Relaxed structures from a DFT study of interstitial H near the interface of amorphous HfO2 on amorphous In2O3

They can include metastable forms and reference structures, such as a clean host or a free molecule. Learned potentials proposed many of the starting structures, and made any amorphous part.

A periodic cell (HHf80In104O316, net moment 1 μB), relaxed in HSE06:
501
Lattice="11 11 0 -11 11 0 0 0 26.2338" pbc="T T T"
O -0.125 9.494 0.02
O -0.132 20.498 0.024
Hf -3.275 8.124 0.245
Hf 7.706 8.125 0.225
Hf -5.436 5.519 0.338
O -1.476 7.174 0.31
O -5.208 9.471 0.29
O 5.777 9.464 0.303
Hf -5.422 16.487 0.317
O -1.493 18.177 0.302
O -0.009 4.537 0.397
O -0.039 15.541 0.385
O 3.877 6.44 0.493
In 1.777 16.659 0.539
O 3.862 17.455 0.538
In 1.798 5.66 0.553
In 9.816 11.23 0.642
O -9.966 11.846 0.58
O 1.028 11.847 0.581
In -1.182 11.225 0.659
O 7.718 11.851 0.749
O -3.284 11.872 0.752
O 2.699 3.663 0.992
O 2.688 14.669 0.988
O -8.274 9.687 1.12
O 2.749 9.706 1.105
In 0.741 2.898 1.428
In -6.747 8.315 1.365
In 4.213 8.284 1.359
In 5.703 11.35 1.403
In -5.289 11.358 1.404
In 0.729 13.896 1.412
O -4.502 7.144 1.623
O 6.49 7.125 1.589
O -7.238 12.279 1.604
O 3.762 12.293 1.615
O -2.352 9.356 1.686
O 8.636 9.351 1.675
O -1.116 1.958 1.923
In -0.25 8.301 1.895
O -1.12 12.97 1.935
In -0.284 19.318 1.891
In -3.092 13.851 2.023
In 7.929 13.869 2.043
O 1.549 7.215 2.05
O -5.463 15.623 2.104
O 5.593 15.617 2.106
O 1.455 18.165 2.061
In -8.91 11.161 2.455
In 2.093 11.156 2.454
O -4.915 13.036 2.641
O 6.107 13.025 2.628
In -6.826 14.079 2.692
In 4.213 14.089 2.678
O 0.991 4.738 2.9
O 0.927 15.675 2.872
O -2.71 4.733 2.975
O 0.244 10.107 3.054
O -2.82 15.685 3.138
O 0.207 21.137 3.071
O -5.359 10.222 3.243
O 1.332 1.952 3.299
In 7.482 9.286 3.34
O 5.619 10.23 3.266
O 1.31 12.93 3.301
In -4.419 5.924 3.426
O 4.273 7.519 3.364
O -6.805 7.605 3.35
In -3.515 9.245 3.355
In -4.655 17.038 3.429
In -0.846 5.322 3.631
In -0.877 16.343 3.572
O -0.928 7.422 3.732
In 2.378 17.461 3.746
O -0.996 18.425 3.708
In 2.346 6.434 3.778
In -0.743 1.472 3.954
In -0.745 12.511 3.987
O -2.777 13.017 4.084
O 8.227 13.059 4.116
O 3.49 15.533 4.109
O 3.464 4.532 4.16
O -3.791 7.585 4.443
O 7.144 7.642 4.431
O -8.349 10.589 4.514
O 2.68 10.57 4.511
In -4.687 11.971 4.582
In 6.32 12.001 4.577
O -6.678 13.046 4.641
O 4.343 13.05 4.646
In 1.599 14.59 4.603
In 1.557 3.61 4.663
O -0.577 3.435 4.793
In -6.79 9.09 4.837
In 4.226 9.066 4.838
O -0.589 14.48 4.878
In 0.798 9.588 5.024
O -3.103 10.473 4.952
O 7.882 10.498 4.953
In 0.777 20.611 5.04
O 2.25 8.034 5.25
In -2.899 14.746 5.268
O 2.217 19.062 5.251
O -4.592 5.031 5.397
O -4.698 16.104 5.37
O 1.341 16.568 5.486
In -2.712 3.597 5.565
O 1.253 5.589 5.567
In -2.029 7.523 5.617
In -2.1 18.535 5.579
O -0.316 0.478 5.703
O -1.777 5.495 5.685
O -0.29 11.467 5.689
O -1.835 16.514 5.668
In -6.257 14.751 5.811
In 4.78 14.76 5.8
O -5.912 10.723 6.111
In -7.791 11.893 6.128
In 3.194 11.901 6.133
O 5.074 10.73 6.168
O 6.672 13.411 6.232
O -4.341 13.482 6.186
O 1.819 2.541 6.423
O -0.627 8.886 6.436
O 1.812 13.547 6.384
O -0.703 19.916 6.429
O -6.374 7.964 6.615
O 4.615 7.963 6.637
In -1.987 10.539 6.664
In 8.959 10.579 6.684
In -0.221 15.839 6.819
H -0.01 18.095 6.844
In 2.622 17.734 6.91
In -0.25 4.951 7.035
In 2.579 6.732 6.974
In -4.982 6.375 7.14
O 4.138 5.235 7.218
In 5.963 6.365 7.177
O 7.576 7.85 7.161
O -3.393 7.899 7.158
O 4.159 16.259 7.172
O -1.372 3.108 7.426
In 0.326 1.61 7.543
O -6.79 13.365 7.451
O 4.193 13.403 7.455
O -9.136 10.905 7.598
O 1.909 10.921 7.618
In 0.352 12.577 7.556
O -1.136 14.142 7.68
In -5.241 9.363 7.858
In 5.663 9.399 7.874
In -4.961 12.44 7.871
In 5.98 12.405 7.878
O -3.581 10.82 8.03
O 1.565 5.015 8.133
O 7.383 10.775 8.093
O 1.525 16.017 8.086
O -0.91 6.429 8.351
O -0.845 11.068 8.389
O 10.1 11.13 8.406
O 1.497 18.702 8.369
In 2.966 3.617 8.55
O -3.695 5.168 8.549
O -1.229 16.965 8.52
O 1.679 7.681 8.556
In 0.396 9.271 8.604
In 2.953 14.644 8.566
O -3.852 16.18 8.624
In 0.408 20.427 8.581
O -6.281 10.94 8.921
O 4.699 11.014 9.008
In -2.714 7.186 9.064
O -5.045 7.652 9.073
O 5.936 7.757 9.124
In -2.848 18.22 9.085
O 1.556 2.134 9.365
In -2.267 3.464 9.357
O 1.524 13.168 9.361
In -1.982 14.966 9.413
In 0.607 17.163 9.527
In -8.278 11.335 9.572
In 2.679 11.358 9.617
O 6.596 13.424 9.585
In 0.709 6.038 9.739
O -1.42 8.865 9.683
O -4.498 13.301 9.68
O -1.406 19.834 9.665
O -0.474 4.262 9.927
In -2.329 10.832 9.984
In 8.582 10.789 10.06
O 4.093 15.35 10.082
In 6.09 15.53 10.136
O 4.029 4.169 10.191
In -4.96 15.339 10.19
O -9.531 9.908 10.379
O 1.41 9.959 10.423
O -0.278 15.514 10.515
O -1.721 1.75 10.611
O -1.605 12.867 10.607
O -4.261 9.946 10.723
In -5.356 11.704 10.818
O 6.606 10.092 10.867
In 5.538 11.947 10.867
In 0.466 2.911 11.136
In -5.267 7.986 11.144
In 0.399 13.645 11.144
O -3.045 7.274 11.16
In 5.646 7.978 11.184
O -3.084 18.335 11.178
O -3.124 4.256 11.26
O -7.386 7.395 11.266
O 3.575 7.413 11.284
O -7.311 11.949 11.326
O 3.572 12.241 11.327
O -3.093 15.256 11.26
O 0.456 7.17 11.438
O 0.59 18.058 11.365
O 1.663 4.81 11.529
O 5.754 5.843 11.691
O -5.198 5.9 11.722
In -1.248 19.219 11.741
In -1.31 8.263 11.802
In 1.991 8.589 11.875
O 1.99 15.206 11.895
In 2.038 19.567 11.864
In 3.663 5.397 11.956
O -1.96 10.276 12.049
In 3.752 16.39 11.967
O 8.938 10.17 12.172
In -2.684 13.543 12.404
In 8.347 13.587 12.404
O -4.227 12.132 12.467
O 6.713 12.291 12.486
In -3.284 5.829 12.74
In 0.279 16.305 12.657
In -3.329 16.849 12.69
O 1.182 1.781 12.769
O -0.751 3.677 12.833
O 0.939 12.436 12.818
In 0.24 5.521 13.007
In -7.774 13.083 12.979
In 2.979 13.421 13.041
O -0.74 14.547 12.969
In 7.01 10.335 13.119
O -6.571 14.695 13.113
O 4.592 14.693 13.123
O -5.173 8.717 13.154
O 5.821 8.656 13.191
O 0.201 19.944 13.194
O 0.197 9.033 13.301
In -3.777 10.251 13.258
O -1.425 17.669 13.264
O -1.486 6.781 13.397
In -0.574 10.932 13.433
O 3.111 9.106 13.534
O -7.901 9.028 13.577
In 10.135 10.655 13.807
O -1.792 12.503 14.045
O 9.32 12.563 13.987
O -3.823 14.437 14.125
O 7.301 14.554 14.137
O 4.024 6.088 14.181
O 4.042 17.059 14.17
O 1.472 4.125 14.307
O 1.67 14.733 14.427
O 0.926 17.273 14.444
Hf 0.197 2.621 14.546
O -4.247 6.047 14.573
O -7.321 11.939 14.621
O 3.677 12.07 14.555
O -4.166 16.981 14.558
O 0.831 6.569 14.744
Hf -6.448 8.076 14.708
Hf 4.49 8.115 14.746
O -2.22 9.354 14.68
Hf 0.112 13.589 14.668
In -8.772 10.375 14.843
In 2.27 10.514 14.769
Hf -5.586 15.335 14.791
Hf 5.47 15.334 14.791
O 9.001 9.19 14.925
Hf -0.463 18.677 14.926
Hf -0.512 8.066 15.143
O 6.986 11.299 15.105
O -10.473 11.491 15.095
O -4.123 11.34 15.173
O 0.489 11.528 15.221
Hf 2.434 5.528 15.528
Hf 2.488 16.443 15.49
O -1.27 3.622 15.633
Hf -3.079 13.204 15.609
Hf 7.981 13.248 15.568
O 1.217 8.942 15.733
O -1.353 14.585 15.678
O 1.064 19.725 15.709
O -4.799 8.429 15.823
O 3.6 3.875 15.912
O 6.145 8.352 15.857
O 3.868 9.797 16.039
O 3.681 14.876 15.98
O -7.147 9.72 16.079
Hf -6.059 11.604 16.208
Hf 4.931 11.653 16.158
O -5.105 13.617 16.246
O 5.949 13.598 16.206
O -1.661 17.453 16.209
O -1.751 6.54 16.267
O 3.328 7.232 16.328
O 3.319 18.19 16.283
Hf -3.78 17.845 16.408
O 0.971 2.397 16.534
Hf -3.82 6.843 16.452
Hf -2.913 10.076 16.509
Hf 8.187 10.145 16.603
O -1.884 11.832 16.624
O 9.176 11.93 16.555
O -5.26 5.375 16.711
O 0.845 13.439 16.708
O -5.255 16.382 16.662
O -0.951 9.376 16.935
Hf -1.575 4.731 17.249
Hf -1.602 15.687 17.308
O 1.74 16.066 17.34
Hf 2.266 19.526 17.348
O -0.804 20.818 17.298
Hf 0.106 0.722 17.443
O -2.959 3.263 17.435
O 1.746 5.058 17.37
Hf 2.27 8.571 17.38
O 6.246 10.693 17.425
Hf 0.066 11.738 17.438
O -4.745 10.696 17.503
O -2.986 14.217 17.498
Hf 2.573 3.112 17.612
O 3.642 12.166 17.584
Hf 2.579 14.12 17.643
O 8.02 8.372 17.7
O -7.269 12.2 17.66
O -3.162 8.372 17.774
O -9.303 10.463 17.756
O 1.493 10.406 17.981
Hf -4.766 15.013 17.979
Hf 6.253 14.998 17.997
O 0.682 7.494 18.115
O 0.658 18.49 18.137
O -3.325 16.631 18.219
O -3.331 5.617 18.257
O -6.605 14.498 18.54
O 4.425 14.397 18.573
O -0.382 4.437 18.77
Hf -1.055 8.613 18.845
O -2.502 10.366 18.848
O -0.38 15.447 18.803
O 1.501 1.647 18.95
O 8.337 10.462 18.881
Hf -1.004 19.611 18.886
O 1.522 12.676 19.004
O -0.914 1.536 19.068
Hf -4.407 9.653 19.14
Hf 6.499 9.718 19.133
O -0.911 12.553 19.075
O -7.852 9.014 19.185
O 3.256 9.064 19.172
Hf 1.212 5.814 19.342
Hf -8.047 11.138 19.347
O -5.164 7.828 19.386
O 5.877 7.841 19.358
Hf 2.92 11.174 19.392
Hf 1.214 16.824 19.352
O 2.128 3.876 19.62
O 3.14 6.272 19.572
O 2.143 14.904 19.619
O 3.145 17.267 19.587
O -1.962 7.208 19.928
O -6.031 10.669 19.937
O 4.973 10.812 19.902
O -1.964 18.188 19.947
Hf 0.244 2.916 20.123
Hf 0.252 13.923 20.143
O -4.846 15.458 20.07
O 6.14 15.466 20.082
Hf -3.854 6.39 20.219
Hf -3.844 17.396 20.213
O -0.498 9.899 20.284
O -0.52 20.921 20.305
Hf -6.981 7.678 20.509
Hf 4.026 7.667 20.495
Hf -2.048 11.583 20.458
Hf 8.925 11.605 20.455
Hf -6.904 14.656 20.505
Hf 4.099 14.668 20.529
O 0.478 7.428 20.615
O -3.783 12.781 20.631
O 7.205 12.808 20.649
O 0.471 18.451 20.62
O -7.299 12.687 20.763
O 3.654 12.714 20.84
O -3.804 10.23 21.079
O 7.123 10.227 21.11
O 0.288 4.902 21.166
O -9.052 10.732 21.208
O 1.944 10.727 21.226
O 0.301 15.914 21.177
O -2.569 5.131 21.306
O -2.57 16.123 21.311
O -1.401 2.472 21.361
O -1.397 13.46 21.368
O -5.528 6.649 21.51
O 5.48 6.657 21.487
Hf -5.371 11.761 21.534
Hf 5.632 11.785 21.575
Hf 0.849 9.079 21.74
Hf -1.093 6.523 21.841
Hf -3.559 14.484 21.847
Hf -1.101 17.528 21.845
Hf 0.853 20.096 21.755
Hf 7.446 14.498 21.864
O 1.108 2.456 21.981
O 3.202 4.697 21.967
O -3.2 7.573 22.034
O 2.782 8.059 22.028
O 1.101 13.464 22.004
O 3.2 15.708 21.991
O -3.205 18.576 22.035
O 2.777 19.066 22.048
O -5.625 13.847 22.145
O 5.377 13.865 22.169
O -1.673 11.102 22.407
O 9.295 11.112 22.405
O -0.987 8.5 22.655
O -0.991 19.509 22.659
O -6.732 10.94 22.75
O 4.261 10.918 22.75
Hf -8.52 12.059 22.806
Hf 2.491 12.067 22.817
Hf -2.954 9.539 22.903
Hf 8.03 9.542 22.899
Hf 1.327 4.433 22.989
Hf 1.326 15.444 23.006
O -4.545 4.793 23.217
O 0.693 6.46 23.153
O -4.554 15.784 23.195
O 0.688 17.466 23.167
Hf -0.766 1.763 23.29
Hf -0.757 12.764 23.299
Hf -4.559 6.816 23.38
Hf 6.44 6.808 23.371
O -4.208 11.312 23.548
O -2.783 13.778 23.537
O 8.217 13.768 23.535
O -4.856 8.844 23.64
O 6.772 11.316 23.557
Hf -6.57 15.381 23.609
Hf 4.435 15.392 23.631
O 6.146 8.832 23.669
O 1.145 9.017 23.834
O -10.175 11.575 23.808
O 0.833 11.58 23.83
O -7.995 13.805 23.811
O 3.011 13.814 23.828
O 1.145 20.023 23.841
O -1.712 6.241 23.934
O 4.531 6.428 23.945
O -1.723 17.248 23.926
O -0.223 3.627 23.988
Hf 2.6 7.296 24.002
O -0.229 14.633 23.992
O 4.534 17.435 23.976
Hf 2.599 18.304 24.013
O 2.494 5.206 24.486
O 2.488 16.216 24.509
Hf -5.983 10.303 24.554
Hf 5.014 10.3 24.563
Hf -0.535 7.854 24.701
Hf -0.542 18.861 24.701
O -2.429 8.983 24.813
O 8.571 8.994 24.812
O -7.501 8.92 24.933
O 3.491 8.916 24.925
O -7.862 11.439 24.879
O 3.146 11.445 24.881
O -1.629 12.115 25.047
O 9.373 12.113 25.037
Hf -3.562 12.739 25.103
Hf 7.441 12.744 25.119
In -1.576 4.673 25.303
In -1.599 15.676 25.286
O -4.12 6.57 25.408
O -4.113 17.553 25.391
Hf 1.756 10.126 25.535
O -6.023 14.877 25.504
O 4.978 14.897 25.528
O 1.249 7.306 25.596
Hf -9.239 10.117 25.552
O -5.516 12.122 25.601
O 5.481 12.127 25.611
O 1.248 18.328 25.603
In -7.451 13.246 25.878
In 3.553 13.252 25.886
O -3.129 3.563 26.192
O -3.161 14.586 26.2

A periodic cell (HHf80In104O316, charge -1), relaxed in HSE06:
501
Lattice="11 11 0 -11 11 0 0 0 26.2338" pbc="T T T"
O -0.132 9.52 0.02
O -0.136 20.485 0.013
Hf -3.276 8.146 0.249
Hf -5.464 5.559 0.328
O -1.475 7.219 0.315
Hf 7.711 8.115 0.28
O 5.733 9.425 0.306
O -5.208 9.516 0.272
Hf -5.438 16.521 0.346
O -1.487 18.129 0.277
O -0.044 4.511 0.375
O 0.022 15.543 0.375
O 3.836 6.432 0.513
O 3.843 17.491 0.538
In 1.748 5.651 0.608
O 7.73 11.618 0.584
O -10.012 11.85 0.599
O 1.04 11.888 0.568
In 1.795 16.688 0.58
In 9.816 11.23 0.654
In -1.174 11.259 0.653
O -3.275 11.881 0.752
O 2.655 3.661 0.999
O 2.736 14.672 1.01
O -8.239 9.727 1.111
O 2.695 9.73 1.092
In 4.145 8.296 1.339
In -6.733 8.337 1.407
In 5.763 11.309 1.396
In -5.295 11.384 1.399
In 0.758 13.921 1.431
In 0.677 2.888 1.455
O 6.494 7.072 1.576
O -4.594 7.245 1.605
O -7.244 12.309 1.619
O 3.805 12.274 1.625
O 8.662 9.253 1.736
O -2.349 9.371 1.695
In -0.261 8.35 1.913
O -1.109 12.989 1.929
In -0.271 19.3 1.919
O -1.243 1.998 1.951
In -3.087 3.18 2.006
In -3.071 13.892 2.049
O 1.521 7.244 2.06
O -5.42 15.625 2.123
O 5.625 15.666 2.114
O 1.512 18.209 2.069
O 6.178 13.086 2.433
In -8.939 11.184 2.468
In 2.111 11.192 2.454
O -4.891 13.044 2.639
O -2.655 5.127 2.665
In -6.803 14.109 2.686
In 4.229 14.115 2.656
O 0.955 4.768 2.883
O 0.98 15.737 2.893
O -2.7 15.753 2.985
O 0.282 21.063 3.043
O 0.227 10.19 3.06
O 1.227 1.95 3.308
O 4.192 7.653 3.341
O -5.364 10.257 3.259
O 1.346 12.974 3.299
In -4.437 6.032 3.422
O -6.772 7.597 3.389
In -3.51 9.314 3.359
O 5.756 10.34 3.358
In -4.406 16.975 3.422
In 7.644 9.42 3.511
In -0.868 5.388 3.636
In -0.839 16.359 3.65
In 2.357 6.499 3.793
O -0.851 7.522 3.807
In 2.366 17.484 3.791
O -0.882 18.448 3.804
In -0.993 1.603 4.025
In -0.726 12.512 3.961
O 3.467 4.542 4.138
O -2.76 13.086 4.123
O 8.1 13.706 4.087
O 3.497 15.546 4.143
O 7.24 7.65 4.396
O 8.313 11.163 4.428
In 6.451 12.257 4.427
O -3.778 7.662 4.455
O -8.323 10.612 4.527
O 2.689 10.62 4.508
In 1.568 3.608 4.622
In -4.674 12.02 4.59
O -6.658 13.062 4.649
O 4.447 13.092 4.609
In 1.589 14.635 4.643
In 4.267 9.126 4.842
O -0.552 14.466 4.84
O -0.535 3.535 4.899
In -6.783 9.106 4.862
In 0.791 9.611 5.017
O -3.096 10.526 4.967
In 0.804 20.615 5.019
O 2.246 8.105 5.28
O 2.264 19.066 5.282
O -4.609 5.112 5.427
O -4.602 16.04 5.385
O 1.342 5.63 5.557
In -2.023 7.609 5.642
In -2.729 14.633 5.554
O 1.298 16.606 5.56
O -0.282 0.549 5.684
O -1.778 5.591 5.661
O -0.288 11.502 5.692
O -1.785 16.516 5.676
In -2.016 18.562 5.692
In -2.794 3.779 5.825
H 7.996 9.326 5.764
In -6.228 14.771 5.793
In 4.777 14.799 5.81
In -7.799 11.922 6.144
In 3.241 11.903 6.126
O 5.072 10.702 6.229
O -5.91 10.754 6.171
O -4.319 13.431 6.25
O 6.691 13.417 6.285
O 1.831 2.596 6.439
O 1.853 13.544 6.39
O -0.629 8.961 6.482
O -0.498 19.909 6.508
O 4.628 7.935 6.611
O -6.369 7.999 6.645
In 9.005 10.576 6.566
In -1.997 10.609 6.685
In -0.187 4.961 6.928
In 2.634 6.791 6.975
In -0.235 15.941 6.976
In 2.595 17.767 6.984
O 4.158 5.232 7.216
In 5.986 6.322 7.185
In -5.014 6.419 7.176
O 7.577 7.657 7.234
O -3.407 7.913 7.176
O 4.158 16.27 7.217
O 4.216 13.4 7.444
In 0.338 1.592 7.52
O -1.379 3.194 7.486
In 0.356 12.612 7.526
O -6.789 13.392 7.463
O -1.342 14.128 7.472
O -9.1 10.95 7.627
O 1.893 10.947 7.638
In -5.278 9.393 7.886
In 5.685 9.35 7.899
In -5.01 12.414 7.901
In 5.98 12.358 7.885
O 1.553 5.041 8.137
O -3.595 10.808 8.08
O 7.392 10.764 8.055
O 1.548 16.003 8.128
O -0.942 6.417 8.267
O -0.911 17.414 8.307
O -0.868 11.148 8.407
O 10.094 11.127 8.351
In 2.953 3.64 8.538
O 1.659 7.722 8.537
In 2.972 14.635 8.548
In 0.382 20.296 8.546
O -3.728 5.153 8.574
In 0.407 9.347 8.576
O 1.689 18.693 8.578
O -3.726 16.092 8.659
O -6.299 10.984 9.016
O 4.69 10.986 9.043
In -2.712 7.191 9.051
O -5.051 7.688 9.091
O 5.878 7.684 9.119
In -2.709 18.114 9.101
O 1.496 2.193 9.367
In -2.264 3.537 9.397
O 1.511 13.198 9.37
In -2.276 14.523 9.375
In -8.341 11.378 9.612
In 2.667 11.388 9.632
O 6.597 13.38 9.617
In 0.655 6.108 9.662
O -1.407 8.877 9.673
O -4.398 13.355 9.657
In 0.696 17.072 9.691
O -1.419 19.857 9.67
In -2.376 10.813 9.999
In 8.619 10.796 9.954
O -0.555 4.428 10.099
O -0.561 15.402 10.083
O 4.039 4.225 10.161
O 4.053 15.246 10.153
In -4.968 15.434 10.223
In 6.045 15.469 10.16
O -9.623 9.978 10.412
O 1.389 9.989 10.442
O -1.669 1.821 10.627
O -1.676 12.818 10.641
O -4.314 10 10.815
O 6.679 10.018 10.84
In -5.417 11.792 10.887
In 5.589 11.826 10.884
In 0.378 2.906 11.107
O -3.051 7.303 11.141
In -5.31 8.007 11.147
In 0.368 13.897 11.109
In 5.669 8.007 11.161
O -3.063 18.308 11.165
O -3.181 4.25 11.315
O -7.408 7.442 11.264
O 3.57 7.431 11.283
O -7.388 12.137 11.347
O -3.175 15.247 11.348
O 0.477 7.154 11.423
O 3.617 12.174 11.356
O 0.479 18.157 11.43
O 1.694 4.708 11.591
O 1.694 15.732 11.56
O -5.247 5.907 11.695
O 5.74 5.902 11.723
In -1.293 8.27 11.785
In -1.291 19.28 11.78
In 2.008 19.605 11.834
In 2 8.602 11.861
In 3.675 16.428 11.949
In 3.66 5.42 11.954
O 9.05 10.288 12.035
O -1.954 10.277 12.057
In -2.717 13.571 12.448
In 8.291 13.576 12.436
O -4.244 12.152 12.508
O 6.753 12.178 12.51
O 0.972 1.598 12.733
In -3.326 5.882 12.708
O 0.965 12.592 12.731
In -3.326 16.885 12.722
O -0.762 3.679 12.896
In 0.223 5.509 12.921
O -0.752 14.682 12.9
In 0.226 16.515 12.92
In -7.95 13.238 13.049
In 3.046 13.255 13.064
O -6.546 14.703 13.109
O 4.458 14.716 13.108
O -5.168 8.683 13.168
O 5.829 8.682 13.177
In -3.786 10.237 13.233
In 7.209 10.246 13.199
O 0.202 9.052 13.277
In -0.496 10.998 13.316
In 10.5 11 13.307
O 0.204 20.057 13.273
O -1.494 6.794 13.367
O -1.488 17.801 13.37
O -7.892 9.097 13.529
O 3.11 9.101 13.543
O -1.717 12.558 14.018
O 9.28 12.557 14.012
O 3.982 17.096 14.15
O 3.989 6.089 14.162
O -3.804 14.445 14.183
O 7.204 14.456 14.175
O 1.63 14.906 14.235
O 1.609 3.921 14.254
Hf 0.129 2.656 14.604
O -4.256 5.994 14.552
O -7.346 12.016 14.607
O 3.652 12.023 14.612
Hf 0.131 13.659 14.604
O -4.249 16.988 14.565
O 0.785 6.439 14.713
Hf -6.493 8.104 14.694
Hf 4.508 8.103 14.703
O -2.261 9.281 14.678
O 8.737 9.282 14.665
O 0.781 17.424 14.72
In -8.752 10.435 14.822
In 2.252 10.443 14.833
Hf -5.589 15.318 14.796
Hf 5.419 15.319 14.793
O 0.515 0.547 15.12
Hf -0.554 8.028 15.112
O 6.902 11.344 15.146
O 0.516 11.554 15.126
Hf -0.558 19.028 15.101
O -4.092 11.344 15.157
Hf 2.434 5.506 15.508
Hf 2.439 16.505 15.508
Hf -3.053 13.199 15.624
Hf 7.944 13.197 15.614
O -1.316 3.618 15.664
O 1.196 8.845 15.715
O -1.312 14.623 15.666
O 1.196 19.834 15.707
O -4.843 8.397 15.815
O 6.156 8.396 15.824
O 3.614 3.872 15.932
O 3.616 14.874 15.936
O -7.139 9.758 16.063
O 3.862 9.762 16.074
Hf -6.065 11.62 16.195
Hf 4.935 11.625 16.196
O -1.768 6.522 16.252
O 3.325 7.2 16.311
O -5.09 13.593 16.272
O 5.907 13.598 16.262
O -1.766 17.524 16.256
O 3.33 18.197 16.307
Hf -3.845 6.833 16.425
Hf -3.845 17.83 16.431
Hf -2.904 10.066 16.487
Hf 8.09 10.065 16.472
O 0.905 2.443 16.604
O -1.845 11.82 16.597
O 9.149 11.818 16.586
O 0.908 13.452 16.607
O -5.279 5.354 16.685
O -5.282 16.352 16.69
O -0.961 9.335 16.9
O -0.96 20.343 16.89
Hf -1.611 4.736 17.284
Hf -1.604 15.74 17.289
Hf 0.099 0.768 17.393
O 1.75 5.059 17.358
Hf 2.269 8.533 17.38
Hf 0.102 11.781 17.404
O 1.755 16.064 17.363
Hf 2.265 19.527 17.374
O -2.966 3.231 17.472
O -4.745 10.704 17.477
O 6.258 10.71 17.471
O -2.959 14.234 17.476
Hf 2.583 3.129 17.638
O -7.328 12.163 17.626
O 3.669 12.168 17.63
Hf 2.585 14.136 17.645
O -3.183 8.366 17.747
O 7.823 8.369 17.745
O -9.479 10.415 17.872
O 1.516 10.422 17.882
Hf -4.755 14.987 17.995
Hf 6.243 14.99 17.995
O 0.665 7.487 18.126
O 0.665 18.488 18.133
O -3.353 5.615 18.242
O -3.351 16.616 18.241
O -6.59 14.436 18.556
O 4.41 14.438 18.565
O -0.385 4.446 18.77
Hf -1.076 8.609 18.822
O -2.507 10.36 18.824
O 8.49 10.362 18.819
O -0.381 15.452 18.781
Hf -1.086 19.612 18.81
O 1.514 1.673 18.945
O -0.902 1.536 19.035
O -0.902 12.546 19.047
O 1.511 12.682 18.952
Hf -4.419 9.661 19.12
Hf 6.577 9.667 19.116
O -7.818 9.044 19.179
O 3.181 9.056 19.187
Hf 1.21 5.824 19.353
O -5.157 7.832 19.392
O 5.838 7.84 19.383
Hf -8.068 11.147 19.37
Hf 2.93 11.156 19.377
Hf 1.212 16.828 19.365
O 2.143 3.896 19.62
O 3.131 6.306 19.561
O 2.142 14.898 19.633
O 3.141 17.29 19.577
O -1.966 7.197 19.911
O -6.024 10.695 19.926
O 4.976 10.715 19.918
O -1.961 18.2 19.91
Hf 0.251 2.918 20.118
Hf 0.251 13.926 20.134
O -4.859 15.452 20.08
O 6.139 15.459 20.083
Hf -3.86 6.387 20.231
Hf -3.86 17.392 20.226
O -0.495 20.884 20.249
O -0.496 9.89 20.256
Hf -2.04 11.576 20.438
Hf 8.958 11.573 20.433
Hf -6.975 7.684 20.514
Hf 4.02 7.684 20.514
Hf -6.892 14.64 20.525
Hf 4.104 14.652 20.534
O 0.479 7.42 20.632
O -3.779 12.777 20.615
O 7.22 12.778 20.616
O 0.493 18.409 20.646
O -7.317 12.678 20.78
O 3.673 12.688 20.797
O -3.798 10.221 21.06
O 7.199 10.22 21.056
O 0.292 4.898 21.157
O -9.061 10.728 21.207
O 1.932 10.735 21.22
O 0.291 15.895 21.176
O -1.386 2.443 21.329
O -2.566 5.117 21.298
O -1.39 13.449 21.347
O -2.567 16.117 21.287
O -5.53 6.652 21.518
O 5.468 6.651 21.498
Hf -5.357 11.75 21.545
Hf 5.646 11.75 21.545
Hf 0.843 9.08 21.741
Hf 0.847 20.08 21.737
Hf -1.095 6.52 21.843
Hf -3.56 14.48 21.839
Hf 7.446 14.475 21.845
Hf -1.096 17.514 21.845
O 1.119 2.453 21.969
O 3.215 4.697 21.963
O -3.2 7.561 22.024
O 2.769 8.063 22.049
O 1.11 13.461 21.994
O 3.212 15.7 21.987
O -3.204 18.56 22.02
O 2.781 19.063 22.048
O -5.618 13.829 22.143
O 5.384 13.835 22.148
O -1.667 11.096 22.386
O 9.331 11.087 22.38
O -0.994 8.498 22.649
O -0.99 19.498 22.646
O -6.736 10.931 22.747
O 4.266 10.923 22.742
Hf -8.507 12.057 22.81
Hf 2.495 12.067 22.813
Hf -2.959 9.542 22.896
Hf 8.043 9.528 22.896
Hf 1.336 4.432 22.98
Hf 1.327 15.436 23.013
O -4.544 4.779 23.201
O 0.678 6.447 23.157
O -4.557 15.781 23.182
O 0.685 17.447 23.174
Hf -0.748 1.75 23.273
Hf -0.764 12.767 23.291
Hf -4.54 6.805 23.393
Hf 6.446 6.807 23.387
O -4.215 11.301 23.528
O 6.791 11.291 23.516
O -2.788 13.747 23.507
O 8.226 13.733 23.497
O -4.857 8.832 23.636
O 6.131 8.835 23.621
Hf -6.572 15.391 23.629
Hf 4.437 15.388 23.638
O 1.127 9.01 23.844
O -10.159 11.568 23.805
O 0.835 11.581 23.825
O -7.993 13.808 23.808
O 3.018 13.81 23.828
O 1.141 20.014 23.833
O -1.737 6.243 23.93
O -1.729 17.242 23.907
O -0.225 3.628 23.951
O 4.533 6.436 23.963
Hf 2.586 7.289 24.022
O -0.239 14.634 23.989
O 4.556 17.428 24.005
Hf 2.601 18.302 24.017
O 2.499 5.203 24.47
O 2.504 16.213 24.497
Hf -5.979 10.305 24.561
Hf 5.008 10.285 24.556
Hf -0.545 7.855 24.712
Hf -0.545 18.861 24.703
O -2.442 8.987 24.806
O 8.55 8.956 24.803
O -7.504 8.926 24.916
O 3.473 8.919 24.933
O -7.861 11.447 24.892
O 3.149 11.448 24.867
O -1.632 12.104 25.027
O 9.427 12.139 25.025
Hf 7.459 12.686 25.096
Hf -3.557 12.76 25.114
In -1.583 4.642 25.256
In -1.573 15.725 25.328
O -4.103 6.565 25.425
O -4.12 17.555 25.391
Hf 1.737 10.158 25.524
O -6.026 14.889 25.52
O 4.975 14.916 25.541
O 1.225 7.275 25.602
Hf -9.24 10.11 25.552
O -5.512 12.144 25.589
O 5.484 12.111 25.585
O 1.254 18.326 25.601
In 3.582 13.238 25.898
In -7.464 13.263 25.888
O -3.135 3.524 26.13
O -3.117 14.574 26.182
